Relaxed structures: Pm-3m NdCd(110) on Fm-3m Cu(110)

4 cells of NdCd(110) on 9 of Cu(110), with [001] along [1-1-4]; the film is strained by −1.0% and −1.0% in the plane and +1.2% along its normal. The learned potential PET-MAD placed the film on the substrate, for up to three pairs of terminations. DFT then relaxed up to 6 Å on each side of the interface, with the rest of the substrate held and the rest of the film rigid, and the same atoms of each slab alone.

The interface (20 Cd, 90 Cu and 20 Nd atoms), relaxed in r2SCAN+rVV10:
130
Lattice="2.5239 7.1388 0 -10.0957 3.5694 0 0 0 38.4" pbc="T T F"
Cu -3.782 1.783 6.859
Cu -1.258 1.783 6.859
Cu -8.83 5.352 6.859
Cu -6.306 5.352 6.859
Cu -3.782 5.352 6.859
Cu -1.258 5.352 6.859
Cu 1.266 5.352 6.859
Cu -6.306 8.921 6.859
Cu -3.782 8.921 6.859
Cu -10.092 3.568 7.994
Cu -7.568 3.568 7.994
Cu -5.044 3.568 7.994
Cu -2.52 3.568 7.994
Cu 0.004 3.568 7.994
Cu -7.568 7.137 7.994
Cu -5.044 7.137 7.994
Cu -2.52 7.137 7.994
Cu 0.004 7.137 7.994
Cu -3.781 1.785 9.292
Cu -1.257 1.785 9.292
Cu -8.829 5.354 9.292
Cu -6.305 5.354 9.292
Cu -3.781 5.354 9.292
Cu -1.257 5.354 9.292
Cu 1.267 5.354 9.292
Cu -6.305 8.924 9.292
Cu -3.781 8.924 9.292
Cu -10.094 3.569 10.527
Cu -7.57 3.569 10.527
Cu -5.046 3.569 10.527
Cu -2.523 3.569 10.527
Cu 0.001 3.569 10.527
Cu -7.57 7.139 10.527
Cu -5.046 7.139 10.527
Cu -2.523 7.139 10.527
Cu 0.001 7.139 10.527
Cu -3.786 1.785 11.765
Cu -1.262 1.785 11.765
Cu -8.834 5.354 11.765
Cu -6.31 5.354 11.765
Cu -3.786 5.354 11.765
Cu -1.262 5.354 11.765
Cu 1.262 5.354 11.765
Cu -6.31 8.924 11.765
Cu -3.786 8.923 11.765
Cu -0.004 0.006 13.031
Cu -7.576 3.573 13.037
Cu -5.049 3.559 13.019
Cu -2.527 3.563 13.024
Cu 0.001 3.567 13.027
Cu -7.58 7.148 13.04
Cu -5.056 7.14 13.029
Cu -2.528 7.138 13.014
Cu -0.002 7.141 13.037
Cu -3.787 1.768 14.3
Cu -1.273 1.786 14.308
Cu -3.799 5.347 14.269
Cu -1.263 5.347 14.278
Cu -8.829 5.361 14.3
Cu -6.32 5.36 14.298
Cu 1.248 5.369 14.314
Cu -6.319 8.935 14.3
Cu -3.806 8.915 14.283
Cu -0.006 0.034 15.529
Cu -5.085 3.528 15.491
Cu -2.551 3.55 15.535
Cu 0.003 3.564 15.531
Cu -5.079 7.132 15.543
Cu -2.537 7.115 15.489
Cu -7.577 3.584 15.566
Cu -0.004 7.147 15.587
Cu -7.569 7.183 15.557
Cu -1.239 5.3 16.746
Cu -3.897 5.262 16.759
Cu -8.795 5.464 16.841
Cu -3.815 8.83 16.815
Cu -6.305 8.997 16.842
Cu -3.832 1.723 16.878
Cu -1.315 1.847 16.861
Cu -6.344 5.371 16.854
Cu 1.292 5.415 16.892
Cu 0.029 0.228 17.949
Cu -5.182 3.453 17.912
Cu -2.58 6.829 17.895
Cu -2.618 3.618 18.049
Cu -0.002 3.654 18.033
Cu -5.024 7.119 18.045
Cu -7.602 3.594 18.073
Cu -0.065 7.112 18.13
Cu -7.472 7.258 18.057
Cd -1.87 1.917 19.901
Cd -1.192 5.229 19.864
Nd -2.528 8.388 20.005
Nd -4.394 4.881 20.072
Nd -8.793 5.847 20.102
Nd 1.924 5.952 20.116
Cd -5.867 7.518 20.462
Cd -7.324 3.218 20.6
Nd -1.885 3.655 22.725
Cd -3.532 6.588 22.817
Nd -0.293 7.111 22.785
Cd 0.217 1.099 22.924
Cd -4.975 2.55 22.947
Cd 1.312 4.243 22.922
Nd -6.588 5.341 23.029
Nd -5.733 9.01 23.151
Cd -2.292 1.785 25.665
Nd 0.863 2.678 25.665
Cd -7.34 3.57 25.665
Nd -4.185 4.462 25.665
Cd -1.03 5.355 25.665
Nd 2.125 6.247 25.665
Cd -6.078 7.139 25.665
Nd -2.923 8.032 25.665
Nd -1.66 3.564 28.374
Nd -6.708 5.348 28.374
Nd -0.398 7.133 28.374
Nd -5.446 8.918 28.374
Cd 0.235 0.895 28.743
Cd -4.813 2.679 28.743
Cd 1.497 4.464 28.743
Cd -3.551 6.249 28.743
Cd -2.284 1.784 31.086
Cd -7.332 3.568 31.086
Cd -1.022 5.353 31.086
Cd -6.07 7.138 31.086
Nd 0.871 2.676 31.446
Nd -4.177 4.461 31.446
Nd 2.133 6.246 31.446
Nd -2.915 8.03 31.446

The strained slab of Pm-3m NdCd(110) alone (20 Cd and 20 Nd atoms), relaxed in r2SCAN+rVV10:
40
Lattice="2.5239 7.1388 0 -10.0957 3.5694 0 0 0 25.6" pbc="T T F"
Cd -2.285 1.691 7.424
Nd 0.863 2.615 7.403
Cd -7.316 3.528 7.422
Cd -1.006 5.312 7.422
Cd -6.071 7.045 7.423
Nd -2.923 7.969 7.403
Nd -4.157 4.388 7.552
Nd 2.153 6.173 7.552
Cd 0.251 1.014 10.094
Cd -4.916 2.457 10.096
Nd -1.807 3.559 10.066
Cd 1.393 4.242 10.096
Nd -6.614 5.258 10.08
Cd -3.534 6.369 10.094
Nd -0.304 7.042 10.08
Nd -5.592 8.912 10.065
Cd -2.29 1.72 12.803
Nd 0.865 2.613 12.803
Cd -7.338 3.505 12.803
Nd -4.183 4.397 12.803
Cd -1.028 5.29 12.803
Nd 2.127 6.182 12.803
Cd -6.076 7.074 12.803
Nd -2.921 7.967 12.803
Nd -1.658 3.499 15.512
Nd -6.706 5.283 15.512
Nd -0.396 7.068 15.512
Nd -5.444 8.853 15.512
Cd 0.237 0.83 15.88
Cd -4.811 2.614 15.88
Cd 1.499 4.399 15.88
Cd -3.549 6.184 15.88
Cd -2.283 1.719 18.223
Cd -7.33 3.503 18.223
Cd -1.02 5.288 18.223
Cd -6.068 7.073 18.223
Nd 0.873 2.611 18.583
Nd -4.175 4.396 18.583
Nd 2.135 6.181 18.583
Nd -2.913 7.965 18.583
